Relaxed point defects in AgNaMoO4 (Imma)

Each is one defect in a periodic cell, named by the atoms that it adds and removes. Nearby atoms may have rearranged, and its site needn't be the most stable one. Unless it was free, the lattice is the bulk crystal's, which may come from another functional.

O in place of one Ag atom (Ag11Mo12Na12O49, charge -1, atomic moments summing to 1.8 μB), loosely relaxed in r2SCAN:
84
Lattice="0 -6.3001 9.1244 0 6.3001 9.1244 -10.1194 3.15 4.5622" pbc="T T T"
O -0.001 -0.033 1.325
Na -1.622 1.544 2.308
O -0.002 0.387 3.583
Ag -0.001 -1.611 4.273
O -2.069 -1.588 4.576
O -2.146 1.709 4.721
O -4.981 1.569 4.758
Ag 0 1.87 4.969
Mo -3.538 1.599 5.785
O -3.441 0.132 6.796
O -3.524 3.046 6.807
O 0.001 -3.282 6.912
Na -1.699 -1.642 6.908
O -0.002 2.881 6.934
Na -8.501 4.693 6.873
O -6.73 0.116 6.999
O -6.766 3.013 6.958
O 0 -0.001 7.067
Mo -6.695 1.576 8.005
O -1.489 -4.623 8.933
O -1.502 4.478 8.949
O -5.227 1.594 8.985
O -1.423 1.504 9.094
O -8.051 1.56 9.143
Ag -3.396 -3.159 9.152
Ag -3.351 -0.069 9.165
Ag -3.347 3.059 9.178
O -5.304 -1.58 9.271
O -1.442 -1.576 9.315
O -5.139 4.725 9.321
O -7.975 4.857 9.285
Mo -0.002 4.632 9.894
Mo -6.742 -1.579 10.314
Mo -6.581 4.751 10.349
Mo -0.001 -1.585 10.356
O -6.739 -3.044 11.333
O 0 -3.042 11.337
O -6.712 -0.119 11.338
Na -5.035 -4.68 11.443
O -0.001 -0.119 11.377
O -6.675 3.283 11.358
O -6.598 6.197 11.373
O -3.359 -3.038 11.503
O -3.368 -0.106 11.513
Na -8.418 1.513 11.48
Na -5.036 1.545 11.451
Na -1.635 1.625 11.526
O -3.356 6.164 11.52
O -3.383 3.267 11.555
Mo -3.356 -1.578 12.528
Mo -10.117 -1.544 12.522
Mo -10.117 4.612 12.616
Mo -3.426 4.726 12.563
O -1.916 -1.55 13.529
O -8.626 -1.473 13.496
O -4.893 4.737 13.543
O -8.627 7.626 13.507
O -4.788 -1.598 13.574
O -8.686 4.654 13.648
Ag -6.85 -3.111 13.696
Ag -6.723 -0.01 13.714
Ag -6.768 3.08 13.727
Ag -6.773 6.218 13.744
O -4.818 1.568 13.835
O -8.68 1.574 13.878
O -1.947 1.566 13.864
Mo -3.379 1.569 14.877
Na -1.706 -1.64 15.809
O -10.118 6.617 15.824
O -3.376 0.103 15.894
O -3.409 3.029 15.901
Na -5.085 -1.529 16.003
Na -5.083 4.688 16.008
O -6.759 0.113 16.066
O -6.757 3.045 16.077
Na -8.482 4.778 16.082
Mo -6.764 1.573 17.091
O -8.203 1.598 18.094
O -5.331 1.555 18.136
Ag -3.273 0.045 18.257
Ag -10.118 3.177 18.297
O -8.173 4.716 18.424
Na -8.411 1.513 20.375
O -10.118 3.261 20.664

O in place of one Ag atom (Ag11Mo12Na12O49, charge -3), loosely relaxed in r2SCAN:
84
Lattice="0 -6.3001 9.1244 0 6.3001 9.1244 -10.1194 3.15 4.5622" pbc="T T T"
O -0.004 0.037 1.908
Ag 0 -2.101 3.853
O -2.112 1.769 4.544
O -4.931 1.632 4.688
Ag -0.012 1.161 5.045
O -0.004 -0.897 5.419
Mo -3.443 1.659 5.665
O -3.336 0.175 6.647
Na -1.583 -1.586 6.717
O -3.404 3.108 6.701
O -6.593 0.087 6.896
O -0.011 2.837 7.004
O -6.663 3.048 6.967
O -0.009 -3.362 7.054
O -0.009 0.016 7.781
Mo -6.423 1.54 7.924
Mo -0.005 -4.799 8.018
Mo -0.006 1.641 8.345
O -4.889 1.546 8.844
O -1.477 -4.756 9.025
Ag -3.201 -0.089 9.048
Ag -3.406 -3.134 9.124
O -7.622 1.422 9.136
Ag -3.303 3.309 9.086
O -1.43 4.775 9.134
O -8.027 4.914 9.117
O -1.509 -1.669 9.321
O -5.357 -1.544 9.252
O -1.522 1.756 9.281
O -5.205 4.78 9.259
Mo -6.692 4.807 10.235
Mo -0.006 4.799 10.18
Mo -6.781 -1.568 10.304
Mo -0.007 -1.589 10.28
O -0.004 3.245 11.137
O -6.805 3.326 11.221
O -6.765 -3.045 11.306
O -0.004 -3.005 11.309
O -0.008 -0.114 11.287
Na -8.552 1.564 11.284
Na -5.134 1.56 11.282
O -6.733 6.259 11.267
Na -5.078 -4.676 11.405
Na -1.671 -4.682 11.435
O -6.753 -0.139 11.375
O -3.411 -2.988 11.471
O -3.424 -0.075 11.486
O -3.549 3.236 11.45
O -3.464 6.198 11.525
Na -1.752 1.651 11.555
Mo -3.387 -1.532 12.507
Mo -3.707 4.689 12.48
O -5.233 4.702 13.409
O -1.941 -1.482 13.494
O -8.651 -1.608 13.584
O -4.812 -1.546 13.567
Ag -6.928 3.063 13.615
Ag -6.777 -3.075 13.707
Ag -6.728 0.017 13.687
Ag -0.009 0.066 13.669
O -2.495 4.566 13.681
Ag -6.827 6.459 13.659
O -8.705 7.925 13.693
O -4.783 1.607 13.819
O -8.607 4.907 13.84
O -8.628 1.481 13.879
O -1.915 1.561 13.865
Mo -3.356 1.585 14.866
Na -1.622 -1.666 15.82
Na -5.005 4.715 15.847
O -3.368 0.11 15.872
O -3.382 3.016 15.933
Na -8.454 -1.535 15.998
Na -5.059 -1.521 15.973
O -6.725 0.164 16.035
O -6.717 3.078 16.049
O -0.006 0.072 16.06
Na -8.391 4.802 16.119
Mo -6.748 1.621 17.069
O -5.319 1.605 18.124
O -8.191 1.67 18.06
Ag -3.356 0.076 18.268
O -8.224 4.714 18.431
Na -8.507 1.485 20.389

O in place of one Ag atom (Ag11Mo12Na12O49, charge -2, atomic moments summing to 0.9 μB), loosely relaxed in r2SCAN:
84
Lattice="0 -6.3001 9.1244 0 6.3001 9.1244 -10.1194 3.15 4.5622" pbc="T T T"
O -0.003 -0.022 2.034
Ag -0.001 -1.943 4.11
O -2.15 1.677 4.532
O -4.954 1.593 4.691
Ag -0.008 1.493 5.115
Mo -3.472 1.606 5.67
O -3.365 0.137 6.682
O -3.421 3.062 6.695
Na -1.608 -1.557 6.789
O -6.586 0.085 6.865
O -6.696 3.016 6.929
O -0.009 -3.323 6.984
O -0.018 2.898 7.043
O -0.023 0.047 7.849
Mo -6.558 1.523 7.905
Mo -0.005 -4.771 7.954
Mo -0.013 1.686 8.378
O -5.105 1.548 8.928
O -1.455 -4.758 8.987
O -7.921 1.372 8.978
Ag -3.397 -3.147 9.1
Ag -3.264 -0.042 9.078
Ag -3.349 3.238 9.062
O -7.983 4.823 9.104
O -1.438 4.79 9.147
O -5.35 -1.563 9.23
O -1.518 -1.668 9.298
O -1.516 1.82 9.322
O -5.177 4.743 9.26
Mo -0.008 -1.578 10.247
O -10.114 2.544 10.152
Mo -6.658 4.755 10.24
Mo -0.005 4.816 10.178
Mo -6.776 -1.585 10.281
O -6.768 3.286 11.25
O -6.756 -3.054 11.293
O -0.002 -2.99 11.283
O -6.765 -0.135 11.323
O -0.008 -0.104 11.257
Na -5.114 1.539 11.349
O -0.003 3.371 11.259
O -6.716 6.214 11.262
Na -5.068 -4.69 11.387
Na -1.663 -4.67 11.405
Na -8.523 1.583 11.362
O -3.539 3.237 11.43
O -3.405 -3.015 11.458
O -3.403 -0.096 11.469
O -3.439 6.171 11.485
Na -1.724 1.645 11.567
Mo -3.385 -1.557 12.489
Mo -3.571 4.68 12.466
O -8.673 -1.607 13.548
O -4.818 -1.565 13.539
O -1.95 -1.528 13.495
O -2.201 4.54 13.533
O -5.023 4.701 13.489
Ag -0.008 -0.02 13.643
Ag -6.869 3.11 13.641
Ag -6.786 6.385 13.627
Ag -6.781 -3.075 13.67
Ag -6.74 0.003 13.664
O -8.695 7.939 13.704
O -1.918 1.535 13.847
O -4.791 1.585 13.795
O -8.623 1.488 13.851
O -8.621 4.963 13.875
Mo -3.362 1.566 14.843
Na -1.656 -1.64 15.836
Na -5.063 -1.544 15.949
O -3.378 0.098 15.858
O -3.37 3.017 15.883
Na -5.018 4.683 15.906
Na -8.462 -1.52 15.975
O -6.724 0.133 16.022
O -0.007 0.087 16.022
O -6.736 3.053 16.03
Na -8.409 4.795 16.129
Mo -6.749 1.592 17.051
O -8.182 1.619 18.057
O -5.315 1.589 18.1
Ag -3.352 0.078 18.232
O -8.223 4.683 18.412
Na -8.492 1.502 20.398

O in place of one Mo atom (Ag12Mo11Na12O49, charge +2, atomic moments summing to 3.6 μB), loosely relaxed in r2SCAN:
84
Lattice="0 -6.3001 9.1244 0 6.3001 9.1244 -10.1194 3.15 4.5622" pbc="T T T"
O 0.001 -0.165 2.132
O -1.782 -1.562 4.418
O -2.204 1.58 4.791
O -5.037 1.553 4.857
Mo -3.549 1.57 5.889
O -0.016 0.481 6.626
O -0.001 2.781 6.614
Na -1.686 -1.498 6.833
Na -1.707 4.653 6.819
O -0.008 -3.254 6.876
O -3.482 0.108 6.919
O -6.776 0.153 6.919
O -3.507 3.041 6.897
Na -5.112 4.74 6.88
O -6.835 3.072 6.963
Mo -0.004 -4.731 7.874
Mo -6.857 1.617 7.971
O -1.434 -4.74 8.918
O -8.317 1.584 8.969
Ag -10.115 3.305 8.952
Ag -3.321 -3.201 9.124
O -5.462 1.642 9.054
O -1.437 -1.542 9.219
Ag -3.52 -0.038 9.205
O -2.261 1.558 9.201
Ag -3.485 3.182 9.237
O -1.447 4.684 9.196
O -5.193 -1.537 9.268
O -7.932 4.721 9.43
O -5.13 4.704 9.479
Mo -6.689 -1.571 10.275
Mo -6.583 4.719 10.521
Na -1.661 -4.725 11.335
O -6.713 -3.033 11.276
O 0 -3.004 11.28
O -6.75 -0.136 11.317
Na -5.002 -4.694 11.427
Na -8.448 1.635 11.393
Na -1.697 1.564 11.439
Na -8.429 7.818 11.375
O -3.34 -3.056 11.481
O -3.413 -0.151 11.467
Na -5.032 1.534 11.454
O -3.344 3.305 11.524
O -6.62 6.206 11.528
O -3.295 6.209 11.526
O -6.636 3.243 11.556
O -10.027 4.778 11.906
Mo -3.359 -1.611 12.514
Mo -3.254 4.765 12.553
O -8.69 -1.59 13.477
O -1.914 -1.579 13.532
O -4.786 -1.634 13.557
Ag -0.005 -0.009 13.641
Ag -0.002 3.05 13.641
O -4.651 4.79 13.641
Ag -6.806 -3.082 13.671
Ag -6.793 -0.07 13.674
O -8.672 1.609 13.785
O -4.961 1.617 13.836
O -2.028 1.575 13.813
Ag -6.576 3.103 13.782
O -7.762 4.709 13.779
Ag -6.615 6.345 13.814
O -8.67 7.832 13.757
Mo -10.117 1.614 14.806
Mo -3.451 1.58 14.846
Mo -10.118 7.823 14.782
O -3.42 0.122 15.849
O -10.117 3.056 15.846
O -10.116 6.379 15.814
Na -8.473 -1.569 15.879
O -3.384 3.009 15.89
O -6.777 0.079 16.043
O -0.006 0.114 15.964
O -6.701 2.996 15.984
Na -8.433 4.71 15.992
Na -5.079 4.692 16.028
Mo -6.755 1.535 17.056
Ag -10.118 -0.094 18.083
O -5.333 1.511 18.1
O -8.192 1.57 18.078
Ag -3.318 0.05 18.245
O -8.11 4.725 18.356

O in place of one Mo atom (Ag12Mo11Na12O49, charge +4, atomic moments summing to 1.8 μB), loosely relaxed in r2SCAN:
84
Lattice="0 -6.3001 9.1244 0 6.3001 9.1244 -10.1194 3.15 4.5622" pbc="T T T"
O -1.736 -1.526 4.375
O -2.26 1.675 4.924
O -5.056 1.576 4.986
Mo -3.585 1.605 6.024
O -0.196 0.502 6.534
O -10.096 3.003 6.728
O -0.004 -3.266 6.769
Na -1.689 -1.509 6.817
Na -1.717 4.698 6.829
O -6.787 0.155 6.905
Na -5.134 4.765 6.901
O -3.493 0.111 7.031
O -6.862 3.073 6.984
O -3.549 3.069 7.084
Mo -6.904 1.614 7.972
O -1.415 -4.748 8.835
Ag -10.016 3.336 8.923
O -8.375 1.568 8.969
Ag -3.313 -3.221 9.108
O -5.527 1.624 9.069
O -1.438 -1.529 9.225
Ag -3.552 -0.05 9.224
O -2.418 1.57 9.227
O -1.431 4.703 9.238
O -5.139 -1.535 9.267
Ag -3.523 3.205 9.291
O -7.892 4.669 9.517
O -5.088 4.693 9.538
Mo -6.662 -1.575 10.27
Mo -0.007 -1.536 10.257
Mo -6.55 4.699 10.595
O -9.972 5.908 11.112
Na -1.637 -4.739 11.238
O -6.692 -3.033 11.265
O -0.026 -3.011 11.285
O -6.731 -0.156 11.322
Na -4.995 -4.687 11.431
O -3.413 -0.16 11.399
Na -8.424 1.576 11.403
Na -1.686 1.55 11.423
Na -8.388 7.809 11.368
O -3.316 -3.067 11.467
Na -5.028 1.518 11.474
O -3.325 3.308 11.45
O -3.278 6.234 11.516
O -6.593 6.188 11.601
O -6.609 3.229 11.652
O -10.107 4.764 11.818
Mo -10.114 -1.596 12.347
Mo -3.337 -1.616 12.483
Mo -3.207 4.781 12.515
O -8.689 -1.596 13.394
Ag -0.139 -3.271 13.489
O -4.75 -1.643 13.534
O -1.89 -1.556 13.5
Ag -0.009 3.056 13.621
O -4.577 4.786 13.617
Ag -6.802 -3.076 13.668
Ag -6.783 -0.084 13.669
O -8.691 1.586 13.796
O -4.981 1.622 13.843
O -2.034 1.593 13.783
Ag -6.556 3.095 13.806
O -7.697 4.693 13.793
Ag -6.603 6.351 13.843
O -8.681 7.834 13.786
Mo -3.447 1.588 14.837
Mo -10.11 7.828 14.821
Na -8.489 -1.542 15.801
O -3.412 0.131 15.834
O -6.7 2.99 15.942
O -3.373 3.009 15.881
O -10.114 3.051 15.885
O -10.114 6.382 15.877
O -6.801 0.073 16.027
Na -8.418 4.703 15.991
Na -5.075 4.681 16.024
Mo -6.779 1.527 17.035
O -8.218 1.566 18.05
O -5.362 1.497 18.082
Ag -3.331 0.078 18.225
Ag -10.097 3.147 18.179
O -8.081 4.721 18.347
O -10.115 3.238 20.442

O in place of one Mo atom (Ag12Mo11Na12O49, charge -2, atomic moments summing to 1.8 μB), loosely relaxed in r2SCAN:
84
Lattice="0 -6.3001 9.1244 0 6.3001 9.1244 -10.1194 3.15 4.5622" pbc="T T T"
Na -5.009 1.567 2.289
O -1.728 -1.544 4.444
Ag -0.007 0.188 4.416
O -2.19 1.555 4.525
Ag -0.013 3.02 4.482
O -5.072 1.542 4.639
Mo -3.562 1.553 5.622
O -3.533 3.022 6.601
O -3.501 0.125 6.653
O -0.021 0.435 6.653
O -0.024 2.781 6.673
O -10.099 3.011 6.668
Na -1.667 -1.319 6.902
O -6.84 3.031 6.904
Na -1.702 4.5 6.873
Na -5.108 4.711 6.873
O -0.005 -3.215 6.957
O -6.808 0.119 7.018
O -0.066 1.59 7.436
Mo -0.003 -4.699 7.934
Mo -6.922 1.609 7.984
O -1.446 -4.714 8.96
O -8.397 1.599 8.98
Ag -3.353 -3.083 9.146
O -5.567 1.649 9.084
Ag -3.447 3.097 9.142
O -7.933 4.695 9.14
Ag -3.576 -0.063 9.169
O -2.13 1.463 9.188
O -1.386 4.735 9.182
O -1.383 -1.637 9.277
O -5.286 -1.496 9.291
O -5.089 4.68 9.259
Mo -6.749 -1.537 10.311
Mo -6.577 4.692 10.254
Na -1.692 -4.71 11.337
O -6.741 -3.026 11.278
Na -1.668 1.558 11.349
O -6.635 3.247 11.274
O -6.609 6.161 11.263
O -6.786 -0.108 11.373
Na -4.984 1.595 11.408
Na -8.478 1.809 11.445
Na -8.443 7.66 11.433
O -3.391 -2.973 11.494
O -3.272 6.173 11.458
O -3.402 -0.096 11.736
O -3.313 3.276 11.653
Mo -3.39 -1.596 12.641
Mo -3.207 4.776 12.576
O -8.688 -1.561 13.536
O -4.866 -1.609 13.631
O -1.925 -1.613 13.645
Ag -6.821 -3.095 13.663
Ag -6.756 0.045 13.709
Ag -6.541 3.08 13.741
Ag -0.006 3.059 13.671
O -4.591 4.836 13.652
Ag -6.685 6.25 13.72
O -8.673 1.554 13.843
O -7.931 4.645 13.78
O -8.629 7.837 13.757
O -4.84 1.645 13.851
O -1.93 1.6 13.861
Mo -10.083 7.838 14.78
Mo -10.096 1.571 14.882
Mo -3.375 1.608 14.874
O -3.378 0.124 15.848
O -10.112 6.406 15.826
Na -8.419 -1.558 15.927
O -10.102 0.099 15.917
O -10.117 3.009 15.94
O -3.343 3.039 15.933
Na -8.45 4.689 15.944
Na -5.118 4.745 15.983
O -6.72 0.163 16.064
O -6.71 3.041 16.296
Mo -6.72 1.54 17.207
Ag -3.286 0.001 18.227
O -8.182 1.522 18.213
O -5.246 1.517 18.195
Ag -10.116 3.084 18.267
O -8.192 4.755 18.418
O -10.116 3.298 20.584

O in place of one Mo atom (Ag12Mo11Na12O49, charge -4), loosely relaxed in r2SCAN:
84
Lattice="0 -6.3001 9.1244 0 6.3001 9.1244 -10.1194 3.15 4.5622" pbc="T T T"
O -1.93 -1.745 4.275
O -2.191 1.549 4.507
O -5.043 1.494 4.647
Mo -3.53 1.539 5.605
O -3.51 3.046 6.552
Na -1.799 -1.682 6.732
O -3.441 0.091 6.656
O -9.984 3.099 6.707
Na -1.76 4.667 6.765
O -6.656 0.124 6.933
Ag -0.01 1.209 6.898
O -6.701 3.051 6.941
O -0.236 3.172 7.541
Mo -6.54 1.566 7.941
Mo -0.014 -4.825 7.97
Ag -2.982 0.309 8.937
O -5.015 1.549 8.873
O -0.273 2.819 8.944
Ag -10.031 3.131 8.859
O -1.469 -4.649 8.978
Ag -3.385 3.485 9.029
O -5.222 4.827 9.023
Ag -3.441 -3.089 9.117
O -7.85 1.476 9.078
O -8.086 4.816 9.094
O -5.333 -1.569 9.247
O -1.603 -1.528 9.205
Ag -9.946 0.277 9.224
O -1.565 2.217 9.256
O -1.442 5.098 9.347
Mo -6.66 4.767 10.097
Mo -0.129 -1.554 10.23
Mo -6.78 -1.581 10.256
O -10.105 2.456 10.823
O -6.564 3.266 11.007
Na -5.035 1.52 11.239
O -6.654 6.196 11.162
O -6.788 -3.05 11.264
O -0.159 -2.977 11.258
O -6.728 -0.151 11.323
O -0.048 -0.094 11.271
Na -1.67 -4.711 11.403
O -3.337 -0.091 11.429
O -3.38 6.195 11.436
Na -8.507 7.671 11.427
Na -5.081 7.859 11.425
O -3.423 -3.013 11.472
O -10.106 -0.296 11.466
Na -8.242 1.712 11.498
Na -1.647 1.712 11.498
O -3.509 3.222 11.467
Mo -3.382 4.706 12.445
Mo -3.396 -1.532 12.47
O -8.664 -1.634 13.54
O -4.87 -1.496 13.462
O -1.997 -1.505 13.523
O -8.068 4.285 13.611
O -4.689 4.777 13.607
Ag -6.875 6.084 13.58
Ag -6.775 -3.129 13.688
Ag -6.848 0.064 13.665
O -4.787 1.577 13.72
Ag -6.514 2.951 13.656
O -8.857 1.384 13.763
O -8.628 7.965 13.803
O -1.899 1.563 13.851
Mo -3.375 1.564 14.805
Mo -10.08 7.904 14.816
Na -5.118 -1.53 15.836
O -3.407 0.095 15.805
Na -8.467 4.717 15.776
O -3.431 2.985 15.874
Na -5.125 4.735 15.922
Na -8.498 -1.417 15.959
O -6.771 0.216 16.002
O -10.068 6.552 15.999
O -0.051 0.024 16.052
O -6.756 3.081 16.273
Mo -6.787 1.583 17.175
Ag -3.37 0.156 18.214
O -8.231 1.578 18.18
O -5.307 1.562 18.173
Ag -10.106 3.084 18.202
O -8.235 4.743 18.376

O in place of one Mo atom (Ag12Mo11Na12O49, charge +3, atomic moments summing to 0.9 μB), loosely relaxed in r2SCAN:
84
Lattice="0 -6.3001 9.1244 0 6.3001 9.1244 -10.1194 3.15 4.5622" pbc="T T T"
O -0.003 -0.156 2.14
O -1.762 -1.558 4.376
O -2.255 1.589 4.889
O -5.046 1.56 4.953
Mo -3.574 1.574 5.997
O -0.064 0.477 6.604
O -0.029 2.788 6.6
O -0.001 -3.263 6.844
Na -1.668 -1.522 6.817
Na -1.7 4.669 6.808
O -6.779 0.151 6.887
O -3.489 0.098 7.039
O -6.847 3.084 6.965
O -3.524 3.055 7.016
Mo -6.884 1.621 7.955
O -1.415 -4.742 8.896
O -8.344 1.591 8.946
Ag -10.097 3.315 8.954
Ag -3.296 -3.233 9.109
O -5.509 1.635 9.057
O -1.446 -1.543 9.22
Ag -3.548 -0.042 9.224
O -2.404 1.56 9.218
O -1.46 4.702 9.197
O -5.114 -1.527 9.264
Ag -3.513 3.21 9.272
O -7.915 4.733 9.516
O -5.117 4.697 9.523
Mo 0 -1.54 10.241
Mo -0.005 4.69 10.214
Mo -6.646 -1.564 10.264
Mo -6.564 4.719 10.589
O 0 3.242 11.237
Na -1.645 -4.724 11.331
O -6.686 -3.023 11.262
O -0.004 -3.003 11.283
O -6.731 -0.141 11.309
Na -4.997 -4.696 11.426
O -3.418 -0.15 11.377
Na -8.447 1.61 11.385
Na -1.678 1.562 11.416
Na -8.418 7.832 11.378
O -3.332 -3.074 11.464
Na -5.04 1.536 11.464
O -3.345 3.294 11.462
O -3.286 6.22 11.518
O -6.638 3.239 11.621
O -6.598 6.202 11.614
O -9.995 4.777 11.876
Mo -10.112 -1.587 12.404
Mo -3.354 -1.614 12.467
Mo -3.232 4.764 12.522
O -8.673 -1.592 13.441
O -4.77 -1.637 13.52
O -1.924 -1.579 13.489
Ag 0.001 0.004 13.622
Ag -0.003 3.033 13.618
O -4.601 4.783 13.633
Ag -6.805 -3.077 13.663
Ag -6.804 -0.078 13.668
O -8.678 1.599 13.779
O -4.996 1.61 13.843
O -2.065 1.566 13.784
Ag -6.571 3.094 13.807
O -7.703 4.709 13.799
Ag -6.609 6.356 13.844
O -8.676 7.858 13.754
Mo -3.466 1.576 14.84
Na -8.5 -1.568 15.832
O -3.421 0.12 15.844
O -10.116 3.053 15.844
O -0.001 0.108 15.93
O -3.379 3.003 15.882
Na -5.124 -1.545 15.996
O -6.792 0.068 16.039
O -6.701 2.989 15.965
Na -8.44 4.712 15.983
Na -5.079 4.677 16.023
Mo -6.76 1.523 17.047
Ag -10.101 -0.085 18.082
O -5.337 1.492 18.091
O -8.189 1.559 18.073
Ag -3.309 0.066 18.236
O -8.05 4.731 18.335

O in place of one Mo atom (Ag12Mo11Na12O49, charge +1, atomic moments summing to 2.8 μB), loosely relaxed in r2SCAN:
84
Lattice="0 -6.3001 9.1244 0 6.3001 9.1244 -10.1194 3.15 4.5622" pbc="T T T"
Na -5.021 1.592 2.313
O -1.809 -1.563 4.418
Ag -0.009 3.054 4.423
O -2.157 1.574 4.712
O -4.993 1.553 4.798
Mo -3.512 1.57 5.815
O -0.032 0.47 6.688
O -0.014 2.773 6.671
O -10.116 2.988 6.691
Na -1.698 -1.503 6.835
O -3.456 0.109 6.838
O -3.471 3.039 6.824
Na -1.711 4.659 6.831
O -0.004 -3.252 6.911
Na -5.097 4.74 6.876
O -6.76 0.145 6.966
O -6.795 3.056 6.953
Mo -6.824 1.611 7.985
O -1.436 -4.733 8.945
O -8.28 1.6 8.995
O -5.413 1.618 9.049
Ag -10.111 3.284 8.986
Ag -3.347 -3.192 9.127
O -1.449 -1.541 9.226
Ag -3.497 -0.037 9.182
O -2.227 1.563 9.201
Ag -3.468 3.178 9.199
O -1.449 4.681 9.21
O -5.217 -1.529 9.276
O -7.979 4.722 9.31
O -5.142 4.694 9.377
Mo -0.003 -1.534 10.249
Mo -6.699 -1.561 10.29
Mo -6.614 4.714 10.398
O -6.712 -3.023 11.293
O -0.004 -3.005 11.271
O -6.747 -0.124 11.329
O -0.004 -0.1 11.298
Na -1.674 -4.726 11.357
Na -5.036 1.556 11.448
Na -1.698 1.563 11.44
Na -8.444 1.655 11.408
O -6.664 3.253 11.424
O -6.641 6.186 11.411
Na -8.415 7.803 11.393
O -3.359 -3.047 11.484
O -3.404 -0.141 11.504
O -3.35 3.289 11.531
O -3.317 6.198 11.511
O -10.054 4.769 11.955
Mo -10.118 -1.578 12.471
Mo -3.363 -1.604 12.528
Mo -3.273 4.753 12.546
O -8.681 -1.581 13.509
O -1.911 -1.583 13.54
O -4.795 -1.614 13.565
O -4.676 4.763 13.623
Ag -6.799 -3.093 13.682
Ag -6.781 -0.044 13.687
Ag 0.001 0 13.664
O -8.68 1.609 13.787
O -4.911 1.605 13.843
O -1.999 1.576 13.829
Ag -6.598 3.104 13.759
O -7.868 4.707 13.773
Ag -6.628 6.326 13.767
O -8.672 7.833 13.767
Mo -10.117 7.822 14.791
Mo -3.428 1.58 14.86
O -10.113 6.383 15.83
Na -8.448 -1.572 15.917
O -3.406 0.122 15.871
O -3.385 3.019 15.898
O 0 0.11 16.011
Na -8.426 4.705 15.998
Na -5.089 4.706 16.008
O -6.764 0.095 16.053
O -6.716 3 16.071
Mo -6.762 1.536 17.097
O -5.33 1.525 18.135
O -8.213 1.555 18.109
Ag -10.11 6.232 18.22
Ag -3.328 0.05 18.253
O -8.131 4.73 18.381

O in place of one Mo atom (Ag12Mo11Na12O49, charge -1, atomic moments summing to 2.7 μB), loosely relaxed in r2SCAN:
84
Lattice="0 -6.3001 9.1244 0 6.3001 9.1244 -10.1194 3.15 4.5622" pbc="T T T"
O -0.001 -0.151 2.089
Na -5.021 1.559 2.322
O -1.735 -1.547 4.422
Ag 0 0.176 4.401
Ag -0.003 3.041 4.436
O -2.166 1.568 4.617
O -5.027 1.536 4.731
Mo -3.533 1.55 5.721
O -3.461 0.099 6.732
O -3.492 3.005 6.747
Na -1.702 4.571 6.849
O 0 -3.228 6.946
Na -1.662 -1.411 6.854
O -6.834 3.044 6.923
Na -5.099 4.712 6.888
O -6.793 0.137 7.023
O -0.013 1.618 7.416
Mo -6.901 1.619 7.995
O -1.437 -4.724 8.957
O -8.384 1.603 8.985
Ag -3.359 -3.131 9.144
O -5.533 1.657 9.088
O -1.425 -1.56 9.248
Ag -3.524 -0.052 9.173
O -2.143 1.519 9.204
Ag -3.421 3.133 9.167
O -7.953 4.714 9.175
O -1.446 4.684 9.182
O -5.255 -1.51 9.287
O -5.094 4.691 9.296
Mo -6.72 -1.547 10.308
Mo -6.591 4.702 10.283
O -10.112 3.619 11.231
O -10.112 5.933 11.225
O -6.728 -3.029 11.286
O -6.657 3.253 11.3
O -6.635 6.159 11.304
Na -1.692 -4.711 11.355
O -6.763 -0.117 11.368
Na -4.994 1.586 11.422
Na -1.676 1.552 11.396
Na -8.449 1.732 11.418
Na -8.419 7.723 11.406
O -3.376 -3.011 11.489
O -3.287 6.195 11.486
O -3.318 3.288 11.58
O -3.402 -0.129 11.676
Mo -10.118 -1.564 12.487
Mo -3.371 -1.619 12.612
Mo -3.218 4.768 12.556
O -8.679 -1.574 13.518
O -4.822 -1.647 13.63
O -1.906 -1.624 13.616
O -4.588 4.798 13.646
Ag -6.809 -3.111 13.677
Ag -6.754 0.011 13.704
Ag -6.601 3.1 13.734
Ag 0 3.05 13.663
Ag -6.701 6.282 13.728
O -8.673 7.835 13.744
O -8.685 1.59 13.813
O -1.959 1.604 13.85
O -7.98 4.668 13.764
O -4.866 1.642 13.852
Mo -10.116 1.605 14.843
Mo -10.118 7.822 14.769
Mo -3.399 1.605 14.87
O -3.388 0.122 15.848
O -10.117 6.403 15.826
Na -8.428 -1.56 15.918
O -10.118 0.124 15.856
O -10.117 3.022 15.92
O -3.357 3.034 15.932
O -6.738 0.139 16.05
O 0.001 0.13 16.014
Na -8.437 4.707 15.959
Na -5.121 4.728 15.981
O -6.719 3.02 16.229
Mo -6.746 1.532 17.171
Ag -3.31 0.043 18.239
O -8.211 1.526 18.173
O -5.295 1.508 18.188
Ag -10.118 3.124 18.25
O -8.161 4.752 18.413
